Relaxed structures from a DFT study of these cases:
- a Si dangling bond (backed by two O and one Si) with added OH near the interface of SiO2 on Si(110)
- a Si dangling bond (backed by two O and one Si) near the interface of SiO2 on Si(110)

They can include metastable forms and reference structures, such as a clean host or a free molecule. Learned potentials proposed many of the starting structures, and made any amorphous part.

A periodic cell (H6O74Si152), relaxed in r2SCAN:
232
Lattice="10.8886 0 0 0 11.5491 0 -0.1241 0.8352 31.0585" pbc="T T T"
Si 1.52 4.099 0.531
Si 1.503 0.316 0.612
Si 7.927 2.155 0.63
Si 7.96 6.081 0.638
Si 2.865 6.045 0.683
Si 1.438 7.898 0.66
Si 2.726 9.868 0.699
Si 6.627 0.206 0.835
Si 2.905 2.203 0.765
Si 6.675 4.131 0.846
Si 8.07 9.925 0.807
Si 6.688 8.034 0.855
Si 9.505 2.199 2.432
Si 0.03 4.115 2.431
Si 9.522 6.041 2.446
Si 0.016 0.297 2.491
Si -0.002 7.959 2.542
Si 9.544 9.908 2.619
Si 4.073 6.042 2.698
Si 3.994 9.884 2.688
Si 5.346 0.25 2.764
Si 4.053 2.208 2.786
Si 5.402 4.12 2.78
Si 5.384 7.995 2.773
Si 8.188 2.196 4.448
Si 1.297 0.283 4.503
Si 1.29 4.128 4.47
Si 8.192 6.044 4.454
Si 1.301 7.965 4.523
Si 6.82 0.272 4.574
Si 2.639 2.207 4.615
Si 6.84 4.122 4.593
Si 2.656 6.045 4.555
Si 6.832 7.972 4.595
Si 2.639 9.898 4.576
Si 8.184 9.901 4.553
Si 9.503 2.198 6.415
Si 10.853 4.128 6.421
Si 9.501 6.053 6.424
Si 5.429 0.279 6.477
Si 10.86 0.277 6.451
Si 4.062 2.206 6.489
Si 5.438 4.125 6.484
Si 4.063 6.045 6.455
Si 5.429 7.972 6.487
Si 10.86 7.971 6.464
Si 4.061 9.9 6.465
Si 9.511 9.9 6.485
Si 8.141 2.202 8.35
Si 1.342 4.128 8.349
Si 1.351 0.277 8.372
Si 6.778 0.278 8.401
Si 2.707 2.205 8.403
Si 6.783 4.127 8.404
Si 2.711 6.049 8.381
Si 8.138 6.055 8.357
Si 1.352 7.974 8.379
Si 6.775 7.976 8.417
Si 2.713 9.9 8.4
Si 8.137 9.901 8.395
Si -0.015 0.276 10.296
Si 5.422 0.279 10.325
Si 4.061 2.204 10.326
Si 9.511 2.2 10.271
Si -0.022 4.132 10.274
Si 5.425 4.128 10.324
Si 4.066 6.053 10.309
Si 9.509 6.059 10.276
Si -0.009 7.978 10.306
Si 5.426 7.979 10.347
Si 4.064 9.901 10.338
Si 9.516 9.9 10.301
Si 2.687 2.204 12.234
Si 8.152 2.199 12.198
Si 1.335 4.137 12.204
Si 6.798 4.131 12.233
Si 2.704 6.058 12.225
Si 8.155 6.061 12.207
Si 1.343 7.982 12.245
Si 8.166 9.903 12.226
Si 1.338 11.821 12.233
Si 6.797 11.818 12.235
Si 6.794 7.99 12.272
Si 2.707 9.905 12.27
Si 4.08 2.19 14.125
Si 9.527 2.194 14.105
Si -0.021 4.129 14.128
Si 5.421 4.12 14.143
Si 4.095 6.075 14.127
Si 9.508 6.067 14.13
Si -0.012 7.984 14.177
Si 5.428 8.002 14.207
Si 4.051 9.913 14.221
Si 9.508 9.9 14.158
Si -0.01 11.822 14.166
Si 5.431 11.83 14.155
Si 8.214 2.199 16.039
Si 1.471 4.118 15.952
Si 6.798 4.096 16.045
Si 2.729 6.077 16.023
Si 8.08 6.058 16.002
Si 8.088 9.913 16.038
Si 2.783 2.178 16.069
Si 1.321 7.982 16.129
Si 1.339 11.859 16.109
Si 6.779 11.854 16.082
Si 6.715 7.998 16.192
Si 2.69 9.91 16.178
Si 9.527 5.956 17.81
Si 9.645 2.346 17.934
Si 0.189 4.203 17.853
Si 9.423 9.982 17.937
Si 4.126 2.202 18.018
Si 5.476 4.123 17.995
Si 4.049 5.991 17.957
Si 10.709 7.986 17.969
Si -0.04 11.836 18.04
Si 5.444 11.806 18.036
Si 5.302 7.944 18.166
Si 3.985 9.969 18.188
H 3.216 2.228 19.203
O 8.624 2.801 19.156
O 8.659 5.561 19.184
O 1.008 4.347 19.294
O 3.131 5.92 19.319
O 8.495 10.149 19.287
O 6.405 4.185 19.366
O 0.857 11.62 19.409
O 6.396 11.75 19.38
O 6.125 7.656 19.587
O 3.086 10.234 19.564
Si 7.979 4.175 19.727
Si 1.925 5.331 20.206
Si 0.293 7.915 20.239
Si 7.427 10.862 20.255
Si 1.731 10.648 20.369
H 9.174 7.101 20.624
O 1.075 6.589 20.763
O 9.663 7.907 20.841
O 0.968 9.28 20.787
Si 6.143 8.176 21.117
O 6.667 9.704 21.09
O 8.259 4.162 21.291
O 8.111 11.875 21.314
O 2.5 4.51 21.46
O 4.661 8.187 21.786
O 1.928 11.435 21.758
O 7.037 7.202 22.078
O 3.081 2.089 22.361
O 4.953 3.953 22.361
Si 3.354 3.676 22.522
Si 7.707 0.805 22.806
O 6.626 1.997 22.789
Si 8.718 4.575 22.767
O 9.204 6.121 22.862
Si 2.087 0.963 22.954
O 9.953 3.664 23.234
Si 8.139 7.277 23.289
Si 6.08 3.386 23.395
Si 4.467 8.312 23.391
O 0.708 1.653 23.45
O 8.44 8.872 23.473
O 9.037 1.22 23.602
O 7.361 4.347 23.636
O 6.999 11.142 23.572
O 3.232 9.274 23.74
H 0.402 9.573 23.919
Si 10.208 2.254 23.988
O 4.128 6.843 24
O 5.839 8.892 24.042
O 2.931 4.039 24.052
Si 7.236 9.699 24.217
O 2.7 11.75 24.246
O 0.819 9.898 24.719
O 5.327 3.23 24.829
O 7.817 6.852 24.842
Si 2.403 10.232 24.752
Si 3.888 3.78 25.346
Si 3.61 6.679 25.533
O 10.129 2.522 25.589
O 2.01 6.934 25.62
O 7.596 9.928 25.774
O 10.279 7.129 25.912
O 9.046 4.865 26.116
O 4.012 5.214 26.095
Si 8.801 6.466 26.075
H 6.669 0.707 26.302
O 3.24 2.669 26.304
O 2.869 10.019 26.289
O 4.366 7.832 26.367
Si 9.458 3.434 26.748
Si 0.805 7.039 26.69
Si 6.767 10.885 26.801
O 5.307 10.26 26.981
Si 4.067 9.26 27.069
O 8.127 2.783 27.415
O 8.127 7.028 27.43
O 1.359 1.299 27.58
Si 2.636 2.27 27.735
O 0.891 5.76 27.66
O 1.021 8.3 27.666
O 10.469 3.596 28.005
O 7.473 10.863 28.255
O 9.857 12.016 28.354
O 2.17 3.621 28.506
O 9.686 9.411 28.501
O 3.728 1.473 28.63
Si 0.796 4.472 28.602
O 3.843 8.879 28.63
O 7.373 4.941 28.716
Si 7.446 3.343 28.775
Si 7.41 6.541 28.784
Si 0.364 9.167 28.84
Si 0.534 12.111 28.754
O 5.922 2.828 28.853
O 5.9 7.13 28.865
O 1.112 10.605 28.921
Si 8.932 10.791 28.892
Si 4.753 7.982 29.633
Si 4.798 2.047 29.696
O 8.297 2.9 30.095
O 8.29 6.978 30.088
O 0.667 1.324 30.18
O 0.558 4.878 30.152
O 0.487 8.491 30.303
O 3.761 6.982 30.436
O 8.863 10.87 30.501
O 5.52 0.882 30.554
O 5.508 8.988 30.645
H 3.543 10.706 30.615
O 4.005 3.031 30.707
H 5.589 5.026 30.775

A periodic cell (H6O74Si152), relaxed in r2SCAN:
232
Lattice="10.8886 0 0 0 11.5491 0 -0.1241 0.8352 31.0585" pbc="T T T"
Si 1.525 4.099 0.53
Si 1.503 0.317 0.61
Si 7.93 2.159 0.621
Si 7.964 6.083 0.632
Si 2.87 6.048 0.677
Si 1.44 7.899 0.671
Si 2.727 9.87 0.7
Si 6.632 0.209 0.831
Si 2.909 2.201 0.762
Si 6.676 4.134 0.842
Si 8.074 9.926 0.807
Si 6.691 8.036 0.855
Si 9.507 2.201 2.427
Si 0.034 4.116 2.43
Si 9.523 6.041 2.444
Si 0.017 0.299 2.49
Si -0.001 7.959 2.55
Si 9.547 9.909 2.619
Si 4.074 6.041 2.695
Si 3.997 9.885 2.688
Si 5.35 0.25 2.76
Si 4.055 2.208 2.784
Si 5.405 4.12 2.777
Si 5.386 7.994 2.773
Si 8.189 2.196 4.445
Si 1.298 0.283 4.503
Si 1.292 4.127 4.47
Si 8.193 6.043 4.452
Si 1.303 7.965 4.528
Si 6.821 0.272 4.572
Si 2.641 2.207 4.614
Si 6.84 4.121 4.593
Si 2.658 6.044 4.554
Si 6.833 7.971 4.595
Si 2.641 9.898 4.575
Si 8.185 9.901 4.554
Si 9.503 2.197 6.414
Si 10.854 4.127 6.421
Si 9.5 6.051 6.423
Si 5.429 0.277 6.474
Si 10.859 0.276 6.451
Si 4.061 2.204 6.489
Si 5.437 4.123 6.485
Si 4.062 6.043 6.456
Si 5.429 7.97 6.488
Si 10.859 7.969 6.468
Si 4.06 9.899 6.466
Si 9.511 9.898 6.488
Si 8.14 2.2 8.349
Si 1.348 0.274 8.374
Si 6.778 0.275 8.398
Si 2.705 2.202 8.404
Si 1.341 4.125 8.35
Si 6.781 4.124 8.407
Si 2.709 6.047 8.383
Si 8.136 6.052 8.355
Si 1.35 7.971 8.385
Si 6.774 7.974 8.418
Si 2.711 9.898 8.4
Si 8.137 9.898 8.399
Si 4.059 2.2 10.327
Si 9.508 2.198 10.271
Si -0.024 4.129 10.275
Si 5.422 4.125 10.328
Si 4.064 6.051 10.313
Si 9.505 6.055 10.275
Si -0.012 7.974 10.312
Si 5.423 7.976 10.348
Si 4.061 9.898 10.338
Si 9.513 9.895 10.311
Si -0.018 11.821 10.299
Si 5.42 11.823 10.32
Si 2.683 2.199 12.234
Si 8.147 2.196 12.198
Si 1.335 4.134 12.204
Si 6.792 4.127 12.24
Si 2.703 6.054 12.23
Si 8.15 6.056 12.204
Si 8.162 9.896 12.239
Si 1.333 11.816 12.237
Si 6.793 11.813 12.228
Si 1.339 7.978 12.254
Si 6.789 7.984 12.275
Si 2.703 9.901 12.269
Si 4.073 2.185 14.128
Si 9.526 2.197 14.101
Si -0.02 4.127 14.127
Si 4.085 6.068 14.138
Si 9.504 6.061 14.124
Si 5.423 11.824 14.141
Si 5.417 4.114 14.156
Si -0.015 7.977 14.19
Si 5.421 7.994 14.211
Si 4.043 9.905 14.222
Si 9.502 9.891 14.178
Si -0.02 11.817 14.169
Si 8.219 2.208 16.035
Si 1.458 4.106 15.964
Si 2.718 6.065 16.036
Si 8.082 6.052 15.994
Si 6.799 11.863 16.043
Si 2.773 2.166 16.07
Si 6.784 4.099 16.068
Si 8.078 9.904 16.063
Si 1.329 11.848 16.109
Si 1.305 7.969 16.155
Si 6.708 7.983 16.195
Si 2.678 9.899 16.178
Si 9.502 5.936 17.823
Si 9.634 2.327 17.946
Si 0.174 4.188 17.868
Si 4.122 2.178 18.012
Si 5.447 4.113 18.025
Si 4.017 5.989 17.985
Si 10.693 7.959 18.008
Si 9.428 9.964 17.958
Si -0.038 11.819 18.049
Si 5.476 11.806 17.976
Si 5.29 7.934 18.164
Si 4.02 9.986 18.151
O 8.576 5.503 19.123
H 3.221 2.167 19.204
O 8.588 2.755 19.154
O 1.004 4.32 19.304
O 3.066 5.967 19.329
O 6.455 11.711 19.305
O 6.36 4.121 19.406
O 8.567 10.089 19.389
O 0.867 11.576 19.406
O 3.199 10.36 19.545
O 6.104 7.656 19.59
Si 7.946 4.135 19.725
Si 1.886 5.329 20.224
Si 0.326 7.93 20.279
Si 7.426 10.858 20.259
Si 1.819 10.661 20.352
H 9.253 8.813 20.646
O 1.196 9.22 20.721
O 0.986 6.543 20.802
O 9.74 8.041 20.969
Si 6.124 8.165 21.121
O 6.67 9.693 21.088
O 8.266 4.13 21.282
O 8.081 11.887 21.315
O 2.501 4.519 21.466
O 1.965 11.455 21.74
O 4.641 8.202 21.787
O 7.006 7.196 22.089
O 3.089 2.102 22.375
O 4.953 3.975 22.371
Si 3.355 3.689 22.531
Si 8.729 4.577 22.745
Si 7.693 0.817 22.815
O 6.605 2.002 22.803
O 9.213 6.12 22.845
Si 2.091 0.969 22.95
O 9.965 3.672 23.227
Si 8.149 7.274 23.257
O 0.708 1.655 23.437
Si 6.082 3.404 23.4
Si 4.452 8.319 23.394
O 8.425 8.876 23.446
O 9.028 1.238 23.593
O 7.374 4.352 23.628
O 6.996 11.146 23.577
O 3.208 9.263 23.758
Si 10.211 2.259 23.976
O 4.123 6.846 24.003
O 5.821 8.905 24.041
O 2.93 4.054 24.06
Si 7.228 9.695 24.207
O 2.705 11.764 24.25
H 0.369 9.208 24.566
O 0.79 10.069 24.597
Si 2.389 10.252 24.747
O 5.333 3.259 24.84
O 7.842 6.865 24.826
Si 3.887 3.792 25.352
Si 3.613 6.69 25.537
O 10.133 2.527 25.58
O 2.01 6.961 25.63
O 7.598 9.914 25.765
O 10.296 7.162 25.915
O 9.082 4.884 26.117
O 3.998 5.225 26.109
Si 8.815 6.481 26.064
H 6.701 0.708 26.29
O 3.244 2.675 26.307
O 2.855 10.005 26.285
O 4.376 7.838 26.369
Si 9.466 3.44 26.739
Si 0.814 7.028 26.713
Si 6.774 10.884 26.787
O 5.3 10.283 26.954
Si 4.071 9.271 27.06
O 8.126 2.801 27.4
O 8.136 7.034 27.421
O 1.364 1.292 27.579
Si 2.64 2.264 27.735
O 0.893 5.738 27.656
O 1.024 8.287 27.692
O 10.472 3.581 28.005
O 7.472 10.85 28.245
O 9.857 12.012 28.35
O 2.172 3.608 28.515
O 9.688 9.408 28.498
O 3.735 1.466 28.626
Si 0.796 4.454 28.607
O 3.856 8.897 28.624
O 7.369 4.95 28.708
O 5.924 2.831 28.846
Si 7.446 3.352 28.765
Si 7.415 6.549 28.775
Si 0.533 12.109 28.753
O 5.907 7.143 28.858
Si 0.361 9.165 28.855
O 1.11 10.603 28.926
Si 8.93 10.787 28.887
Si 4.758 7.994 29.627
Si 4.804 2.045 29.691
O 8.298 2.908 30.085
O 8.295 6.982 30.081
O 0.664 1.323 30.179
O 0.558 4.874 30.152
O 0.475 8.495 30.32
O 3.762 6.994 30.427
O 5.53 0.882 30.547
O 8.86 10.868 30.496
O 5.513 8.995 30.646
H 3.543 10.704 30.615
O 4.011 3.027 30.704
H 5.589 5.03 30.773

A periodic cell (H6O74Si152), relaxed in r2SCAN:
232
Lattice="10.8886 0 0 0 11.5491 0 -0.1241 0.8352 31.0585" pbc="T T T"
Si 1.526 4.097 0.538
Si 1.505 0.314 0.617
Si 7.931 2.155 0.631
Si 7.965 6.08 0.646
Si 2.871 6.044 0.686
Si 1.441 7.896 0.675
Si 2.729 9.866 0.706
Si 6.633 0.206 0.839
Si 2.909 2.199 0.769
Si 8.075 9.923 0.814
Si 6.678 4.13 0.852
Si 6.692 8.033 0.862
Si 9.509 2.198 2.436
Si 0.035 4.114 2.438
Si 0.02 0.296 2.497
Si 9.526 6.039 2.454
Si 0.002 7.957 2.555
Si 9.549 9.907 2.625
Si 4.076 6.04 2.703
Si 3.998 9.883 2.695
Si 5.351 0.248 2.768
Si 4.056 2.206 2.791
Si 5.406 4.118 2.785
Si 5.388 7.993 2.78
Si 1.301 0.281 4.509
Si 8.192 2.194 4.452
Si 1.294 4.126 4.477
Si 8.195 6.041 4.461
Si 1.306 7.963 4.533
Si 6.824 0.27 4.58
Si 2.643 2.205 4.621
Si 6.843 4.12 4.599
Si 2.66 6.043 4.561
Si 6.836 7.97 4.602
Si 2.643 9.896 4.582
Si 8.188 9.899 4.559
Si 9.507 2.195 6.421
Si 10.857 4.126 6.428
Si 9.504 6.05 6.431
Si -0.026 0.275 6.457
Si 5.432 0.277 6.483
Si 4.065 2.203 6.495
Si 5.441 4.123 6.49
Si 4.066 6.042 6.462
Si -0.026 7.968 6.473
Si 5.433 7.969 6.494
Si 4.064 9.898 6.472
Si 9.514 9.897 6.492
Si 1.354 0.274 8.378
Si 6.782 0.275 8.407
Si 2.71 2.202 8.409
Si 8.145 2.199 8.356
Si 1.345 4.125 8.356
Si 6.786 4.124 8.411
Si 2.714 6.046 8.387
Si 8.141 6.052 8.364
Si 1.355 7.971 8.387
Si 6.778 7.974 8.423
Si 2.716 9.898 8.406
Si 8.14 9.898 8.402
Si 4.064 2.201 10.332
Si 9.514 2.197 10.278
Si -0.019 4.129 10.281
Si 5.428 4.126 10.331
Si 4.069 6.051 10.316
Si 9.512 6.056 10.283
Si -0.007 7.975 10.313
Si 4.067 9.899 10.344
Si 9.519 9.897 10.308
Si -0.012 11.822 10.303
Si 5.425 11.825 10.331
Si 5.429 7.977 10.354
Si 2.689 2.201 12.24
Si 8.155 2.197 12.205
Si 1.338 4.134 12.211
Si 6.8 4.128 12.239
Si 2.707 6.055 12.232
Si 8.157 6.058 12.214
Si 8.168 9.9 12.233
Si 1.341 11.818 12.239
Si 6.799 11.815 12.241
Si 1.346 7.98 12.252
Si 6.797 7.987 12.279
Si 2.71 9.902 12.275
Si 4.081 2.187 14.132
Si 9.53 2.192 14.112
Si -0.019 4.127 14.134
Si 5.423 4.117 14.15
Si 4.096 6.073 14.135
Si 9.51 6.064 14.137
Si -0.01 7.981 14.184
Si 5.43 7.999 14.215
Si 4.053 9.91 14.227
Si 9.51 9.897 14.166
Si -0.008 11.819 14.171
Si 5.433 11.827 14.161
Si 8.217 2.197 16.045
Si 1.473 4.115 15.959
Si 2.731 6.074 16.031
Si 8.081 6.055 16.008
Si 8.091 9.912 16.047
Si 2.784 2.175 16.075
Si 6.798 4.094 16.052
Si 1.321 7.979 16.138
Si 1.34 11.856 16.114
Si 6.783 11.853 16.087
Si 6.717 7.996 16.2
Si 2.69 9.906 16.182
Si 9.527 5.952 17.816
Si 9.648 2.343 17.942
Si 0.191 4.2 17.86
Si 9.425 9.981 17.948
Si 4.127 2.199 18.024
Si 5.477 4.12 18.002
Si 4.051 5.988 17.965
Si 10.708 7.982 17.978
Si -0.036 11.834 18.048
Si 5.446 11.804 18.039
Si 5.303 7.942 18.173
Si 3.988 9.967 18.188
H 3.218 2.225 19.21
O 8.627 2.797 19.164
O 8.66 5.557 19.191
O 1.009 4.348 19.3
O 3.133 5.918 19.328
O 8.496 10.15 19.297
O 6.407 4.18 19.373
O 0.865 11.625 19.413
O 6.394 11.745 19.386
O 6.119 7.656 19.599
O 3.093 10.234 19.563
Si 7.981 4.17 19.734
Si 1.925 5.333 20.215
Si 0.294 7.918 20.249
Si 7.427 10.862 20.264
Si 1.739 10.65 20.372
H 9.176 7.1 20.623
O 1.076 6.59 20.771
O 9.662 7.906 20.848
O 0.975 9.283 20.778
Si 6.137 8.178 21.128
O 6.668 9.703 21.101
O 8.259 4.158 21.299
O 8.104 11.88 21.321
O 2.499 4.511 21.469
O 4.655 8.194 21.796
O 1.957 11.443 21.752
O 7.026 7.2 22.09
O 3.085 2.093 22.377
O 4.951 3.962 22.374
Si 3.353 3.68 22.533
Si 7.703 0.809 22.815
O 6.615 1.997 22.8
Si 8.719 4.574 22.773
O 9.2 6.122 22.867
Si 2.087 0.961 22.957
O 9.958 3.671 23.244
Si 8.134 7.276 23.294
O 0.709 1.657 23.445
Si 6.078 3.389 23.405
Si 4.46 8.316 23.402
O 8.432 8.868 23.484
O 9.028 1.235 23.609
O 7.363 4.346 23.647
O 6.999 11.145 23.583
O 3.215 9.261 23.762
Si 10.211 2.254 23.989
O 4.127 6.842 24.009
O 2.927 4.047 24.062
O 5.83 8.898 24.053
Si 7.231 9.7 24.223
O 2.703 11.76 24.258
H 0.379 9.195 24.537
O 0.793 10.057 24.603
O 5.325 3.24 24.842
Si 2.391 10.245 24.753
O 7.825 6.849 24.853
Si 3.883 3.784 25.355
Si 3.613 6.684 25.543
O 10.137 2.522 25.593
O 2.01 6.956 25.635
O 7.592 9.925 25.782
O 10.293 7.151 25.917
O 9.081 4.875 26.129
O 3.998 5.217 26.11
Si 8.814 6.471 26.083
H 6.679 0.712 26.309
O 3.238 2.67 26.313
O 2.857 9.998 26.291
O 4.376 7.831 26.377
Si 0.812 7.024 26.716
Si 9.468 3.432 26.752
Si 6.764 10.889 26.805
O 5.297 10.275 26.976
Si 4.068 9.262 27.071
O 8.127 2.793 27.412
O 8.146 7.03 27.44
O 1.363 1.289 27.587
Si 2.64 2.261 27.742
O 0.891 5.734 27.661
O 1.018 8.284 27.694
O 10.472 3.577 28.018
O 7.469 10.858 28.261
O 9.857 12.011 28.357
O 2.173 3.607 28.522
O 9.684 9.408 28.506
O 3.736 1.465 28.633
Si 0.797 4.452 28.616
O 3.85 8.884 28.634
O 7.372 4.945 28.717
Si 7.447 3.346 28.775
Si 7.417 6.544 28.79
Si 0.533 12.106 28.76
O 5.925 2.827 28.854
O 5.91 7.138 28.868
Si 0.358 9.162 28.86
O 1.109 10.599 28.931
Si 8.929 10.788 28.897
Si 4.759 7.986 29.637
Si 4.804 2.043 29.699
O 8.299 2.903 30.095
O 8.296 6.976 30.096
O 0.665 1.319 30.186
O 0.561 4.874 30.16
O 0.476 8.491 30.324
O 3.766 6.984 30.438
O 8.863 10.868 30.505
O 5.529 0.88 30.557
H 3.544 10.702 30.621
O 4.01 3.026 30.711
O 5.513 8.99 30.652
H 5.593 5.027 30.78

A periodic cell (H6O74Si152), relaxed in HSE06:
232
Lattice="10.8886 0 0 0 11.5491 0 -0.1241 0.8352 31.0585" pbc="T T T"
Si 1.527 4.088 0.556
Si 1.511 0.306 0.651
Si 7.931 2.157 0.663
Si 2.87 6.039 0.702
Si 7.961 6.078 0.664
Si 1.443 7.892 0.698
Si 2.731 9.86 0.742
Si 2.911 2.195 0.797
Si 8.061 9.924 0.831
Si 6.627 0.211 0.864
Si 6.678 4.129 0.879
Si 6.685 8.029 0.881
Si 0.016 0.292 2.519
Si 9.51 2.195 2.46
Si 0.032 4.112 2.452
Si 9.524 6.036 2.47
Si -0.003 7.953 2.57
Si 9.546 9.903 2.635
Si 4.075 6.035 2.719
Si 4 9.878 2.724
Si 5.348 0.246 2.793
Si 4.061 2.205 2.814
Si 5.407 4.117 2.809
Si 5.385 7.988 2.799
Si 1.3 0.278 4.524
Si 8.191 2.192 4.469
Si 1.292 4.124 4.487
Si 8.196 6.038 4.473
Si 1.304 7.96 4.545
Si 6.827 0.267 4.595
Si 2.639 2.204 4.634
Si 6.845 4.118 4.617
Si 2.658 6.04 4.572
Si 6.837 7.966 4.614
Si 2.64 9.893 4.602
Si 8.188 9.895 4.569
Si 9.508 2.193 6.431
Si 10.856 4.123 6.435
Si 9.505 6.048 6.439
Si 5.431 0.274 6.491
Si 10.862 0.272 6.467
Si 4.066 2.201 6.502
Si 5.439 4.12 6.5
Si 4.066 6.04 6.468
Si -0.027 7.965 6.48
Si 5.432 7.966 6.502
Si 4.065 9.895 6.483
Si 9.515 9.894 6.498
Si 1.355 0.271 8.382
Si 6.782 0.272 8.411
Si 2.709 2.199 8.412
Si 8.143 2.196 8.36
Si 1.347 4.122 8.358
Si 6.787 4.122 8.415
Si 2.714 6.044 8.39
Si 8.14 6.05 8.366
Si 1.357 7.969 8.39
Si 6.779 7.971 8.427
Si 2.716 9.895 8.412
Si 8.139 9.895 8.404
Si 4.066 2.199 10.33
Si 9.516 2.195 10.276
Si -0.019 4.127 10.278
Si 5.427 4.123 10.329
Si 4.07 6.048 10.314
Si 9.513 6.054 10.28
Si -0.006 7.973 10.311
Si 4.069 9.896 10.344
Si 9.52 9.893 10.306
Si -0.012 11.819 10.301
Si 5.425 11.822 10.331
Si 5.429 7.973 10.355
Si 2.688 2.198 12.231
Si 8.155 2.194 12.198
Si 1.34 4.132 12.204
Si 6.802 4.126 12.231
Si 2.707 6.053 12.226
Si 8.158 6.055 12.207
Si 1.348 7.977 12.244
Si 8.169 9.897 12.227
Si 1.343 11.814 12.232
Si 6.802 11.812 12.235
Si 6.799 7.984 12.276
Si 2.711 9.899 12.27
Si 4.084 2.183 14.116
Si 9.534 2.188 14.097
Si -0.018 4.124 14.123
Si 5.422 4.114 14.134
Si 4.099 6.071 14.124
Si 9.513 6.062 14.124
Si 5.434 11.824 14.149
Si -0.008 7.978 14.171
Si 5.433 7.996 14.208
Si 4.055 9.906 14.218
Si 9.512 9.892 14.156
Si -0.007 11.815 14.159
Si 1.481 4.111 15.939
Si 8.221 2.193 16.026
Si 6.807 4.089 16.024
Si 2.733 6.072 16.017
Si 8.081 6.053 15.988
Si 8.091 9.906 16.033
Si 2.789 2.17 16.055
Si 1.321 7.975 16.122
Si 6.788 11.849 16.068
Si 1.345 11.852 16.095
Si 6.717 7.991 16.194
Si 2.689 9.902 16.166
Si 0.197 4.199 17.838
Si 9.53 5.946 17.792
Si 9.657 2.341 17.916
Si 4.059 5.974 17.947
Si 9.425 9.982 17.933
Si 4.139 2.194 17.995
Si 5.49 4.111 17.971
Si 10.703 7.979 17.955
Si -0.031 11.832 18.024
Si 5.451 11.797 18.015
Si 5.294 7.938 18.165
Si 3.985 9.968 18.169
O 8.646 2.791 19.142
H 3.234 2.223 19.181
O 8.668 5.543 19.163
O 6.422 4.164 19.335
O 1.012 4.345 19.277
O 3.154 5.875 19.311
O 8.505 10.162 19.284
O 0.866 11.625 19.388
O 6.391 11.729 19.363
O 3.098 10.255 19.542
O 6.096 7.657 19.597
Si 7.992 4.16 19.706
Si 1.933 5.319 20.193
Si 0.309 7.914 20.22
Si 7.425 10.859 20.247
Si 1.74 10.656 20.349
H 9.207 7.09 20.622
O 1.101 6.593 20.731
O 0.992 9.278 20.736
O 9.689 7.896 20.834
Si 6.134 8.177 21.124
O 6.674 9.696 21.079
O 8.261 4.151 21.271
O 8.084 11.88 21.311
O 2.48 4.505 21.462
O 1.927 11.438 21.737
O 4.659 8.202 21.803
O 7.021 7.203 22.088
O 3.038 2.086 22.361
O 4.923 3.929 22.358
Si 3.325 3.665 22.523
Si 7.684 0.795 22.807
O 6.596 1.979 22.801
Si 8.696 4.561 22.752
Si 2.05 0.951 22.946
O 9.18 6.106 22.855
O 9.921 3.652 23.241
Si 8.125 7.263 23.296
O 0.673 1.641 23.443
Si 6.054 3.373 23.389
Si 4.462 8.317 23.406
O 8.431 8.852 23.486
O 9.003 1.218 23.61
O 7.331 4.341 23.607
O 6.987 11.122 23.564
O 3.232 9.277 23.764
Si 10.18 2.241 23.99
O 4.102 6.852 24.011
O 2.915 4.031 24.054
O 5.838 8.876 24.06
Si 7.232 9.688 24.219
O 2.678 11.76 24.245
H 0.408 9.165 24.542
O 0.806 10.03 24.621
O 5.311 3.234 24.829
Si 2.4 10.247 24.756
O 7.834 6.836 24.856
Si 3.872 3.777 25.344
Si 3.599 6.681 25.543
O 10.107 2.515 25.592
O 1.999 6.947 25.655
O 7.602 9.932 25.769
O 10.289 7.131 25.946
O 9.061 4.864 26.142
O 3.99 5.211 26.09
Si 8.807 6.46 26.096
H 6.664 0.706 26.3
O 3.234 2.67 26.313
O 2.885 10.008 26.288
O 4.365 7.819 26.382
Si 0.807 7.023 26.741
Si 9.463 3.427 26.763
Si 6.775 10.885 26.798
O 5.322 10.249 26.985
Si 4.081 9.254 27.074
O 8.137 2.791 27.45
O 8.132 7.018 27.451
O 1.382 1.284 27.62
O 0.899 5.751 27.703
O 1.009 8.292 27.704
Si 2.652 2.266 27.75
O 10.489 3.584 28.007
O 7.495 10.87 28.242
O 9.878 12.01 28.392
O 2.182 3.613 28.519
O 9.692 9.413 28.54
O 3.759 1.485 28.636
Si 0.806 4.451 28.627
O 3.865 8.878 28.637
O 7.38 4.944 28.747
Si 7.46 3.349 28.812
Si 7.415 6.54 28.809
Si 0.553 12.1 28.79
O 5.94 2.835 28.897
O 5.907 7.125 28.889
Si 0.366 9.164 28.882
Si 8.936 10.794 28.912
O 1.122 10.593 28.955
Si 4.759 7.98 29.65
Si 4.807 2.052 29.723
O 8.308 2.914 30.133
O 8.287 6.975 30.116
O 0.686 1.305 30.217
O 0.571 4.848 30.177
O 0.491 8.493 30.342
O 3.758 6.99 30.452
O 8.831 10.873 30.515
O 5.522 0.89 30.586
O 4 3.024 30.73
O 5.513 8.977 30.669
H 3.549 10.697 30.66
H 5.59 5.019 30.812
